Relaxed structures from a DFT study of interstitial H in amorphous In-Ga-Zn oxide (In:Ga:Zn = 3:1:2)

They can include metastable forms and reference structures, such as a clean host or a free molecule. Learned potentials proposed many of the starting structures, and made any amorphous part.

A periodic cell (Ga12HIn36O96Zn24, charge +1), relaxed in r2SCAN:
169
Lattice="12.9662 0 0 0 12.9662 0 0 0 12.9662" pbc="T T T"
Ga 0.734 0.457 0.048
Zn 4.493 6.985 0.056
O 6.81 8.635 0.118
Ga 8.908 11.68 0.246
In 10.529 1.992 0.368
O 8.769 3.007 0.575
Zn 7.313 1.762 0.734
In 12.084 5.391 0.656
O 0.944 4.432 0.845
Zn 3.983 0.093 0.922
O 5.92 5.838 0.922
O 4.924 11.181 1.044
Zn 8.677 4.815 1.124
O 12.666 12.298 1.113
O 2.154 0.555 1.183
In 10.888 9.307 1.322
O 7.625 12.841 1.372
Zn 4.834 4.331 1.514
In 0.733 10.551 1.498
O 6.024 2.79 1.739
In 3.516 9.721 1.705
O 11.753 7.307 1.791
O 4.501 7.964 1.821
O 1.537 8.514 1.825
In 6.822 7.664 1.931
O 9.752 11.226 1.864
O 10.555 4.775 1.952
O 9.082 8.428 2.061
O 10.365 1.311 2.422
Ga 1.677 4.229 2.541
O 3.344 5.039 2.611
O 8.117 5.953 2.562
In 6.016 11.884 2.69
O 4.388 0.478 2.843
Zn 0.444 7.346 2.915
O 6.88 9.87 2.935
O 12.069 10.22 2.92
O 2.294 10.991 2.929
In 11.413 12.334 2.865
In 10.041 6.777 2.96
Zn 8.712 0.392 3.071
Zn 10.105 3.213 3.065
In 2.125 0.472 3.24
O 1.49 2.588 3.354
O 0.462 5.42 3.354
In 5.59 2.034 3.599
In 3.943 6.77 3.608
In 8.908 10.058 3.621
O 6.057 7.071 3.865
O 6.966 0.439 4.014
O 12.945 0.143 4.15
O 8.463 3.396 4.133
In 7.041 5.095 4.116
O 9.725 12.044 4.297
Zn 12.875 2.108 4.405
Zn 1.986 9.609 4.381
O 5.406 3.864 4.514
O 11.372 3.339 4.627
O 10.106 8.558 4.578
O 3.758 8.7 4.632
O 5.189 11.211 4.642
Ga 12.322 4.953 4.743
O 10.701 5.868 4.684
O 0.571 8.236 4.699
In 5.93 9.146 4.711
Zn 11.891 9.427 4.763
O 2.554 0.426 5.253
O 7.7 10.347 5.516
O 3.563 6.154 5.6
In 9.463 4.011 5.822
In 6.767 12.233 5.781
O 7.99 5.643 5.886
O 1.683 10.79 5.903
In 3.594 11.709 5.909
O 11.772 10.779 6.137
O 0.231 5.579 6.221
In 0.281 12.358 6.218
O 0.323 2.458 6.27
In 4.242 4.342 6.303
In 10.181 7.129 6.258
Ga 0.522 7.376 6.396
In 10.035 11.959 6.402
O 6.136 8.091 6.566
O 8.333 0.188 6.746
O 4.343 2.274 6.685
In 2.247 1.91 6.755
In 4.005 7.889 6.788
O 11.89 8.084 7.004
O 5.18 12.537 7.118
O 10.364 5.208 7.244
Ga 7.044 6.525 7.231
Zn 7.859 9.435 7.224
O 11.525 0.244 7.294
Zn 11.72 2.167 7.274
O 1.919 7.957 7.449
O 3.82 10.078 7.382
O 9.777 2.646 7.516
O 5.639 5.199 7.538
O 8.722 7.737 7.521
O 2.353 3.893 7.603
Zn 1.86 9.932 7.733
O 1.566 0.223 7.807
Zn 0.511 4.616 7.887
O 9.517 10.492 7.887
Ga 8.649 1.295 8.153
In 11.498 9.778 8.224
In 5.26 1.37 8.318
O 0.351 10.68 8.626
O 7.132 2.248 8.664
Ga 10.332 4.261 8.785
O 6.792 10.117 8.783
H 11.737 0.546 8.861
O 12.056 3.483 8.873
O 4.358 7.572 8.871
In 4.913 11.06 8.869
O 7.148 6.594 9.132
O 0.514 6.144 9.183
Zn 2.698 3.487 9.443
Zn 9.081 7.259 9.411
In 2.377 7.067 9.499
O 8.957 0.182 9.595
In 5.249 5.604 9.56
In 0.938 12.366 9.601
O 5.485 12.814 9.763
O 11.964 0.707 9.85
O 3.991 2.096 9.89
O 10.46 5.905 9.893
O 11.416 8.479 9.923
In 8.584 10.759 9.859
O 2.961 11.446 9.898
In 6.194 8.386 10.042
O 3.269 5.234 10.139
O 9.268 3.544 10.17
Ga 12.104 6.796 10.191
O 10.705 11.134 10.244
Ga 7.566 2.959 10.33
O 8.322 8.706 10.476
O 1.878 8.718 10.644
Ga 10.441 12.891 10.665
Zn 3.494 0.24 10.792
In 12.481 2.836 10.851
O 1.441 3.348 10.879
O 6.283 4.202 10.863
O 4.915 9.915 10.961
Ga 3.046 10.054 11.146
O 5.492 6.882 11.314
O 1.555 0.165 11.388
Zn 11.347 9.733 11.397
Zn 6.509 12.928 11.371
Zn 9.758 4.947 11.506
O 7.017 1.808 11.676
In 4.982 2.626 11.741
O 7.585 11.398 11.815
O 12.683 6.616 11.965
Zn 6.806 5.725 12.149
O 11.247 3.947 12.206
In 2.228 4.769 12.157
O 4.733 0.575 12.258
O 9.899 0.143 12.403
Zn 8.566 8.3 12.393
O 12.376 1.612 12.536
O 8.677 6.16 12.511
O 2.667 6.729 12.556
In 1.147 8.113 12.624
O 9.748 9.869 12.595
Zn 6.031 10.3 12.612
O 3.832 3.735 12.928
O 12.551 9.541 12.904
O 2.433 10.167 12.889

A periodic cell (Ga12HIn36O96Zn24, charge +1), relaxed in HSE06:
169
Lattice="12.9662 0 0 0 12.9662 0 0 0 12.9662" pbc="T T T"
Zn 4.496 6.987 0.046
Ga 0.745 0.471 0.089
O 6.82 8.643 0.155
Ga 8.934 11.719 0.217
In 10.56 1.992 0.414
O 8.807 2.989 0.634
In 12.095 5.372 0.637
Zn 7.326 1.776 0.711
Zn 3.994 0.066 0.921
O 0.985 4.508 0.885
O 5.926 5.842 0.901
O 12.668 12.238 1.037
Zn 8.716 4.819 1.114
O 4.951 11.17 1.068
O 2.17 0.527 1.221
In 10.911 9.3 1.275
O 7.64 12.851 1.374
Zn 4.839 4.334 1.494
In 0.76 10.534 1.48
O 6.032 2.799 1.726
In 3.529 9.703 1.686
O 11.752 7.301 1.77
O 4.5 7.95 1.84
O 1.543 8.494 1.766
O 9.774 11.222 1.812
In 6.817 7.618 1.924
O 10.59 4.78 1.958
O 9.109 8.427 2.041
O 10.399 1.31 2.462
Ga 1.691 4.26 2.584
O 8.138 5.946 2.568
O 3.382 5.023 2.657
In 6.028 11.884 2.704
O 4.413 0.48 2.845
In 11.436 12.309 2.791
In 10.059 6.785 2.938
Zn 0.442 7.383 2.892
O 12.076 10.199 2.874
O 2.318 10.928 2.913
O 6.899 9.88 2.978
Zn 8.729 0.384 3.057
Zn 10.165 3.226 3.094
In 2.141 0.529 3.252
O 1.489 2.636 3.439
O 0.513 5.476 3.39
In 5.621 2.027 3.561
In 3.981 6.757 3.633
In 8.928 10.045 3.557
O 6.086 7.057 3.866
O 0.028 0.104 4.007
O 6.971 0.436 4.011
In 7.11 5.076 4.138
O 8.543 3.406 4.173
O 9.74 12.004 4.222
Zn 12.83 2.06 4.399
Zn 2.014 9.619 4.398
O 5.489 3.824 4.53
O 10.107 8.599 4.582
O 11.462 3.395 4.664
Ga 12.34 5.032 4.739
O 10.716 5.918 4.671
O 0.582 8.26 4.692
O 3.784 8.676 4.662
In 5.943 9.146 4.711
Zn 11.904 9.458 4.746
O 5.2 11.198 4.669
O 2.599 0.443 5.244
O 3.592 6.138 5.623
O 7.783 10.422 5.561
In 6.738 12.256 5.785
In 9.527 3.973 5.866
O 8.007 5.607 5.916
O 1.688 10.828 5.9
In 3.599 11.724 5.929
O 11.789 10.86 6.095
In 0.296 12.425 6.137
O 0.228 5.617 6.244
In 10.181 7.142 6.249
O 0.124 1.686 6.305
In 4.296 4.332 6.262
In 9.868 11.742 6.288
Ga 0.533 7.416 6.392
O 6.141 8.11 6.549
O 8.334 0.158 6.723
In 2.182 1.842 6.786
O 4.26 2.333 6.756
In 3.998 7.916 6.79
O 11.885 8.124 6.964
O 5.168 12.584 7.111
O 10.388 5.217 7.246
Ga 7.046 6.524 7.219
Zn 7.815 9.423 7.248
O 11.212 0.072 7.442
O 1.92 8.017 7.443
O 3.822 10.115 7.399
O 9.805 2.622 7.548
O 5.635 5.21 7.532
O 8.714 7.727 7.496
O 2.099 3.757 7.593
Zn 11.758 1.965 7.688
O 1.645 0.119 7.843
Zn 1.85 10.021 7.761
O 9.542 10.427 7.914
Zn 0.425 4.718 7.977
Ga 8.66 1.26 8.127
In 11.527 9.767 8.223
In 5.238 1.391 8.324
H 11.237 12.611 8.303
O 7.13 2.218 8.633
O 0.316 10.729 8.676
Ga 10.331 4.275 8.792
O 6.789 10.16 8.798
O 12.05 3.513 8.921
O 4.357 7.604 8.856
In 4.897 11.087 8.89
O 7.123 6.633 9.113
O 0.5 6.25 9.192
Zn 2.651 3.492 9.419
Zn 9.061 7.284 9.398
In 5.237 5.636 9.543
In 2.384 7.11 9.498
O 8.953 0.187 9.6
In 0.836 12.462 9.634
O 5.467 12.839 9.755
O 3.965 2.116 9.884
O 10.453 5.939 9.884
O 11.408 8.515 9.928
In 8.611 10.787 9.871
O 2.943 11.464 9.92
O 12.008 0.866 10.01
O 3.253 5.252 10.042
In 6.185 8.413 10.028
O 9.216 3.601 10.139
Ga 12.081 6.835 10.219
O 10.725 11.221 10.224
Ga 7.537 2.973 10.28
O 8.303 8.734 10.468
Ga 10.486 0.03 10.641
O 1.891 8.735 10.654
Zn 3.466 0.25 10.794
O 6.253 4.21 10.817
In 12.497 2.762 10.935
O 1.402 3.429 10.875
O 4.918 9.927 10.964
Ga 3.043 10.082 11.151
O 5.495 6.906 11.294
O 1.538 0.204 11.413
Zn 11.376 9.812 11.375
Zn 6.508 12.956 11.351
Zn 9.761 4.955 11.484
O 7.004 1.846 11.656
In 4.967 2.631 11.71
O 7.596 11.428 11.814
O 12.674 6.623 11.975
Zn 6.798 5.73 12.116
O 11.237 3.954 12.191
In 2.226 4.778 12.159
O 4.723 0.595 12.255
O 9.933 0.188 12.398
Zn 8.559 8.329 12.385
O 8.666 6.144 12.506
O 2.681 6.733 12.492
In 1.151 8.103 12.606
O 9.768 9.879 12.561
Zn 6.051 10.306 12.611
O 12.504 1.799 12.821
O 3.85 3.768 12.889
O 12.57 9.533 12.879
O 2.461 10.186 12.895

A periodic cell (Ga12HIn36O96Zn24, charge -1), relaxed in r2SCAN:
169
Lattice="12.9662 0 0 0 12.9662 0 0 0 12.9662" pbc="T T T"
Ga 0.731 0.473 0.042
Zn 4.51 6.995 0.06
O 6.758 8.65 0.061
Ga 8.934 11.857 0.193
In 10.569 2.127 0.433
O 8.752 3.068 0.503
In 12.157 5.401 0.646
Zn 7.313 1.838 0.798
Zn 3.964 0.106 0.946
O 0.992 4.396 0.874
O 5.934 5.837 0.917
Zn 8.704 4.861 1.092
O 4.945 11.213 1.101
O 12.638 12.294 1.082
O 2.13 0.515 1.227
In 10.916 9.443 1.158
O 9.22 8.292 1.411
Zn 4.87 4.319 1.538
In 0.769 10.596 1.5
O 7.673 12.925 1.452
O 11.886 7.338 1.69
In 3.533 9.737 1.716
O 4.531 7.985 1.816
O 1.584 8.563 1.847
O 9.755 11.187 1.768
O 6.078 2.84 1.874
O 10.573 4.81 1.9
In 6.805 7.672 1.874
O 10.382 1.379 2.458
O 8.164 6.059 2.523
Ga 1.721 4.203 2.583
O 3.387 5.04 2.611
In 6.073 11.95 2.703
In 10.115 6.862 2.785
O 4.432 0.503 2.854
Zn 0.498 7.343 2.892
O 6.991 9.855 2.932
O 12.057 10.261 2.859
O 2.326 11.011 2.936
In 11.446 12.417 2.865
Zn 8.722 0.609 3.149
Zn 10.195 3.357 3.208
In 2.122 0.501 3.289
O 0.573 5.458 3.342
O 1.591 2.61 3.503
In 3.971 6.771 3.604
In 8.949 10.239 3.602
In 5.565 2.068 3.709
O 6.085 7.097 3.838
In 7.104 5.126 4.047
O 6.989 0.497 4.095
O 8.502 3.453 4.114
O 0.055 0.127 4.182
O 9.978 8.559 4.229
Zn 1.991 9.578 4.345
O 9.732 12.145 4.261
O 11.591 3.346 4.495
O 5.429 3.945 4.524
O 10.911 6.078 4.523
O 3.8 8.719 4.596
Zn 11.804 9.278 4.601
O 5.293 11.2 4.634
Zn 12.956 2.062 4.67
Ga 12.363 4.97 4.682
O 0.556 8.24 4.683
In 6.011 9.14 4.707
O 2.688 0.467 5.27
O 3.595 6.171 5.594
O 7.844 10.401 5.603
O 7.96 5.759 5.839
O 1.764 10.784 5.838
In 6.813 12.252 5.829
In 3.655 11.709 5.871
O 11.635 10.565 6.018
In 8.732 3.588 6.225
O 0.291 5.545 6.168
In 10.032 6.811 6.198
In 4.255 4.339 6.304
In 0.25 12.149 6.282
Ga 0.483 7.341 6.374
In 10.013 11.846 6.412
H 7.242 2.735 6.53
O 0.298 2.492 6.566
O 6.13 8.165 6.57
O 4.382 2.257 6.677
In 2.258 1.853 6.831
In 3.993 7.911 6.755
O 8.359 0.036 6.938
O 11.759 7.863 6.92
O 11.536 0.117 7.036
O 5.214 12.512 7.133
O 10.063 4.912 7.154
Ga 7.009 6.602 7.207
O 3.882 10.074 7.342
O 1.893 7.998 7.391
Zn 7.961 9.508 7.356
O 5.661 5.219 7.526
O 8.766 7.757 7.49
O 2.439 3.914 7.572
Zn 1.952 9.98 7.74
Zn 11.858 1.842 7.822
O 9.866 2.389 7.823
Zn 0.497 4.476 7.751
O 1.533 0.181 7.859
In 11.556 9.594 8.069
O 9.633 10.467 8.176
In 5.302 1.361 8.311
O 0.318 10.724 8.287
Ga 8.737 1.055 8.403
Ga 10.336 4.142 8.778
O 4.331 7.582 8.845
O 7.203 1.963 8.938
O 12.112 3.654 8.95
O 6.841 10.114 8.903
In 4.91 11.018 8.895
O 0.515 6.169 9.06
O 7.118 6.659 9.104
Zn 2.671 3.542 9.428
In 2.342 7.076 9.432
Zn 9.064 7.235 9.388
In 5.229 5.626 9.532
In 0.591 12.388 9.598
O 3.959 2.108 9.815
O 10.473 5.925 9.799
O 2.866 11.367 9.818
O 5.362 12.797 9.781
O 9.14 12.829 9.772
O 11.943 1.142 9.866
O 11.513 8.517 9.906
Ga 12.133 6.778 10.129
In 6.207 8.391 10.127
In 8.636 10.703 10.136
O 9.229 3.595 10.225
O 3.257 5.275 10.156
Ga 7.579 2.931 10.467
O 11.801 11.564 10.469
O 8.354 8.615 10.574
Ga 10.728 0.045 10.741
Zn 3.352 0.205 10.69
O 1.864 8.68 10.668
O 6.233 4.173 10.819
In 12.534 2.877 10.916
O 1.518 3.337 10.928
O 4.878 9.912 10.976
Ga 2.992 10.069 11.128
O 5.468 6.851 11.308
Zn 11.572 9.879 11.269
O 1.486 0.14 11.359
Zn 6.35 12.946 11.405
Zn 9.803 5.006 11.464
In 4.884 2.602 11.673
O 6.919 1.806 11.79
O 12.756 6.579 11.897
O 7.468 11.49 11.918
Zn 6.774 5.656 12.123
O 4.57 0.569 12.218
O 11.271 4.02 12.205
In 2.259 4.784 12.188
O 9.796 10.307 12.165
O 9.945 0.315 12.416
O 8.621 6.103 12.446
Zn 8.61 8.289 12.478
In 1.153 8.092 12.649
Zn 5.988 10.333 12.639
O 2.673 6.722 12.676
O 12.484 1.791 12.75
O 3.877 3.75 12.943
O 12.599 9.552 12.889
O 2.452 10.188 12.894

A periodic cell (Ga12HIn36O96Zn24, charge -1), relaxed in HSE06:
169
Lattice="12.9662 0 0 0 12.9662 0 0 0 12.9662" pbc="T T T"
Ga 0.748 0.482 0.048
Zn 4.487 6.987 0.051
O 6.748 8.633 0.1
Ga 8.95 11.851 0.158
In 10.587 2.095 0.44
O 8.791 3.035 0.597
In 12.144 5.403 0.644
Zn 7.321 1.831 0.793
O 0.986 4.432 0.895
O 5.908 5.828 0.908
Zn 3.966 0.091 0.957
Zn 8.714 4.858 1.1
O 4.947 11.197 1.119
O 12.667 12.296 1.083
O 2.137 0.521 1.247
In 10.945 9.417 1.196
O 9.277 8.254 1.33
Zn 4.85 4.307 1.536
In 0.782 10.595 1.485
O 7.676 12.912 1.46
O 11.895 7.323 1.709
In 3.525 9.722 1.698
O 9.761 11.156 1.728
O 4.502 7.97 1.83
O 1.573 8.558 1.806
O 6.069 2.833 1.858
O 10.574 4.835 1.911
In 6.754 7.635 1.88
O 10.414 1.353 2.461
O 8.15 6.072 2.528
Ga 1.716 4.222 2.601
O 3.39 5.038 2.635
In 6.064 11.946 2.712
In 10.107 6.865 2.78
O 12.083 10.28 2.848
O 4.454 0.509 2.862
Zn 0.503 7.358 2.895
O 6.984 9.858 2.95
O 2.333 10.976 2.918
In 11.481 12.412 2.862
Zn 8.742 0.559 3.122
Zn 10.191 3.348 3.203
In 2.129 0.539 3.3
O 0.6 5.482 3.381
O 1.588 2.623 3.5
In 3.975 6.759 3.628
In 8.935 10.256 3.576
In 5.607 2.063 3.689
O 6.076 7.09 3.842
O 7 0.483 4.097
O 8.51 3.476 4.134
In 7.114 5.131 4.064
O 9.995 8.601 4.133
O 0.073 0.133 4.182
O 9.755 12.12 4.239
Zn 2.004 9.592 4.358
O 11.605 3.373 4.469
O 5.46 3.918 4.538
O 10.897 6.114 4.536
O 3.802 8.7 4.615
Zn 11.798 9.293 4.592
O 5.294 11.2 4.645
Zn 12.95 2.073 4.67
Ga 12.35 4.998 4.677
O 0.557 8.26 4.688
In 6.003 9.144 4.71
O 2.716 0.487 5.267
O 3.616 6.154 5.608
O 7.843 10.402 5.602
O 1.786 10.819 5.836
In 6.824 12.247 5.827
O 7.951 5.753 5.854
In 3.672 11.734 5.881
O 11.64 10.57 6.02
In 8.713 3.58 6.234
O 0.247 5.566 6.183
In 10.048 6.774 6.246
In 4.268 4.327 6.314
In 0.251 12.149 6.29
Ga 0.472 7.357 6.372
In 10.025 11.841 6.399
O 0.297 2.482 6.565
H 7.236 2.729 6.556
O 6.112 8.159 6.555
O 4.364 2.264 6.721
In 2.248 1.857 6.83
In 3.985 7.91 6.755
O 8.377 0.02 6.923
O 11.748 7.882 6.918
O 11.536 0.119 7.003
O 5.237 12.518 7.132
O 10.04 4.89 7.165
Ga 6.99 6.607 7.199
O 3.889 10.093 7.347
O 1.888 8.004 7.382
Zn 7.984 9.518 7.359
O 5.653 5.217 7.535
O 8.762 7.75 7.479
O 2.426 3.902 7.578
Zn 1.954 9.986 7.723
Zn 11.857 1.832 7.825
O 9.858 2.377 7.825
Zn 0.494 4.484 7.754
O 1.528 0.191 7.859
In 11.563 9.604 8.072
O 9.645 10.464 8.181
In 5.289 1.352 8.322
O 0.319 10.736 8.274
Ga 8.742 1.033 8.396
Ga 10.331 4.122 8.781
O 4.31 7.584 8.834
O 7.197 1.922 8.936
O 6.844 10.112 8.912
In 4.915 11.013 8.9
O 12.104 3.66 8.958
O 0.509 6.191 9.072
O 7.093 6.678 9.089
Zn 2.683 3.55 9.44
In 2.334 7.077 9.433
Zn 9.04 7.234 9.383
In 5.213 5.642 9.526
In 0.626 12.389 9.601
O 3.967 2.114 9.829
O 10.464 5.936 9.797
O 2.866 11.36 9.832
O 5.334 12.79 9.784
O 9.159 12.812 9.758
O 11.941 1.153 9.869
O 11.527 8.537 9.903
O 3.256 5.289 10.148
Ga 12.12 6.793 10.131
In 6.2 8.392 10.115
O 9.199 3.605 10.206
In 8.64 10.69 10.153
Ga 7.554 2.935 10.432
O 11.866 11.59 10.483
O 8.33 8.598 10.591
Ga 10.741 0.03 10.73
Zn 3.365 0.202 10.709
O 1.873 8.665 10.683
O 6.209 4.169 10.788
In 12.529 2.873 10.92
O 1.49 3.382 10.921
O 4.879 9.901 10.972
Ga 2.997 10.056 11.129
O 5.462 6.862 11.297
Zn 11.579 9.905 11.271
Zn 6.349 0 11.398
O 1.498 0.164 11.36
Zn 9.81 4.99 11.448
In 4.882 2.603 11.675
O 6.918 1.833 11.785
O 12.716 6.597 11.907
O 7.444 11.502 11.925
O 9.791 10.406 12.049
Zn 6.736 5.636 12.112
O 4.579 0.585 12.235
O 11.27 4.011 12.211
In 2.248 4.778 12.2
O 9.95 0.328 12.398
O 8.588 6.039 12.435
Zn 8.571 8.195 12.474
In 1.134 8.082 12.644
Zn 6.002 10.323 12.649
O 2.651 6.713 12.66
O 12.499 1.799 12.759
O 3.87 3.751 12.927
O 12.584 9.548 12.898
O 2.458 10.2 12.889

A periodic cell (Ga12HIn36O96Zn24, charge -1), relaxed in r2SCAN:
169
Lattice="12.9662 0 0 0 12.9662 0 0 0 12.9662" pbc="T T T"
Zn 4.52 6.957 0.042
Ga 0.677 0.457 0.11
O 6.83 8.64 0.138
Ga 8.926 11.741 0.226
In 10.527 2.063 0.374
O 8.757 3.119 0.364
In 12.109 5.428 0.652
Zn 7.393 1.796 0.781
O 0.989 4.512 0.837
Zn 3.988 0.039 0.94
O 5.971 5.819 0.94
Zn 8.734 4.855 1.12
O 4.934 11.135 1.069
O 12.631 12.272 1.143
O 2.146 0.516 1.207
O 5.625 2.606 1.244
In 10.898 9.348 1.261
O 7.623 12.763 1.341
Zn 4.766 4.371 1.446
In 0.744 10.558 1.54
In 3.52 9.663 1.69
O 11.772 7.322 1.762
O 4.521 7.911 1.824
O 1.553 8.502 1.799
O 9.793 11.21 1.827
In 6.864 7.633 1.93
O 10.588 4.767 1.955
O 9.118 8.433 1.984
O 10.372 1.354 2.41
Ga 1.67 4.217 2.542
H 7.657 2.078 2.596
O 3.351 5.005 2.63
O 8.17 5.942 2.595
In 6.023 11.82 2.723
O 4.411 0.46 2.836
Zn 0.463 7.347 2.892
O 12.062 10.21 2.925
O 2.334 10.933 2.934
In 11.4 12.371 2.892
In 10.08 6.809 2.961
O 6.907 9.809 2.967
Zn 8.64 0.527 3.058
Zn 10.201 3.23 3.121
In 2.137 0.554 3.278
In 5.788 2.025 3.312
O 0.495 5.439 3.339
O 1.452 2.617 3.431
In 4.005 6.708 3.625
In 8.933 10.092 3.583
O 6.112 7.035 3.874
O 6.924 0.292 4.067
O 0.007 0.139 4.175
In 7.155 5.086 4.209
O 8.61 3.449 4.254
O 9.689 12.09 4.252
O 5.527 3.781 4.424
Zn 2.011 9.547 4.371
O 10.047 8.525 4.547
O 3.773 8.619 4.64
Zn 12.907 2.055 4.674
O 11.461 3.354 4.654
Ga 12.392 4.966 4.749
O 10.805 5.912 4.669
O 0.563 8.21 4.697
In 5.969 9.094 4.738
Zn 11.864 9.357 4.721
O 5.18 11.116 4.671
O 2.558 0.452 5.3
O 3.682 6.064 5.61
O 7.761 10.368 5.552
In 6.716 12.201 5.847
In 9.63 3.893 5.939
O 1.688 10.76 5.851
In 3.573 11.691 5.876
O 8.107 5.678 5.955
O 11.649 10.672 6.097
O 0.331 5.564 6.21
In 4.342 4.244 6.301
In 10.148 7.067 6.254
In 0.237 12.232 6.269
Ga 0.518 7.364 6.416
In 9.969 11.939 6.369
O 0.294 2.515 6.529
O 6.166 8.038 6.564
O 8.282 0.166 6.826
O 4.376 2.228 6.807
In 4.032 7.841 6.781
In 2.244 1.864 6.877
O 11.87 8.023 7.013
O 11.492 0.199 7.057
O 5.09 12.528 7.13
Zn 7.919 9.438 7.236
O 10.432 5.194 7.287
Ga 7.088 6.507 7.275
O 1.954 7.944 7.414
O 3.831 10.049 7.368
O 2.432 3.881 7.636
O 5.715 5.147 7.559
O 8.781 7.776 7.566
O 9.858 2.598 7.664
Zn 1.914 9.924 7.732
Zn 11.879 1.908 7.831
O 1.433 0.227 7.905
Zn 0.546 4.548 7.857
O 9.522 10.572 8.06
Ga 8.684 1.267 8.224
In 11.499 9.758 8.181
In 5.348 1.312 8.407
O 0.357 10.715 8.388
O 7.195 2.254 8.737
O 6.692 10.046 8.67
Ga 10.37 4.275 8.854
O 4.389 7.545 8.862
In 4.871 11.101 8.872
O 12.118 3.64 8.984
O 0.527 6.206 9.146
O 7.182 6.601 9.162
Zn 2.794 3.446 9.469
In 2.392 7.104 9.488
Zn 9.108 7.376 9.469
O 9.052 0.072 9.616
In 5.279 5.565 9.585
In 0.445 12.407 9.608
O 6.049 12.655 9.589
In 8.256 10.982 9.789
O 11.9 1.121 9.9
O 10.452 5.978 9.915
O 11.411 8.539 9.936
O 3.025 11.551 9.903
O 4.036 1.989 9.959
In 6.165 8.381 10.014
O 3.266 5.254 10.075
O 9.255 3.596 10.223
Ga 12.117 6.835 10.167
O 11.53 11.468 10.295
Ga 7.576 2.943 10.428
O 8.267 8.85 10.45
Ga 10.59 0.039 10.641
O 1.882 8.818 10.561
Zn 3.16 0.355 10.813
In 12.53 2.861 10.945
O 1.52 3.293 10.901
O 6.282 4.176 10.924
O 4.922 9.916 10.966
Ga 3.047 10.147 11.122
O 5.526 6.871 11.317
Zn 11.43 9.883 11.348
O 1.33 0.06 11.396
Zn 6.36 12.901 11.449
Zn 9.753 4.997 11.525
O 6.992 1.746 11.724
O 7.556 11.415 11.833
O 12.762 6.624 11.928
In 4.987 2.574 11.967
In 2.158 4.878 12.063
O 4.576 0.466 12.17
O 11.272 4.034 12.209
Zn 6.844 5.712 12.151
O 9.94 0.197 12.38
O 2.705 6.828 12.434
Zn 8.575 8.416 12.352
O 8.693 6.242 12.521
O 9.806 9.979 12.485
In 1.173 8.183 12.57
Zn 6.03 10.285 12.617
O 12.481 1.816 12.805
O 3.828 3.984 12.767
O 12.578 9.563 12.91
O 2.45 10.168 12.877
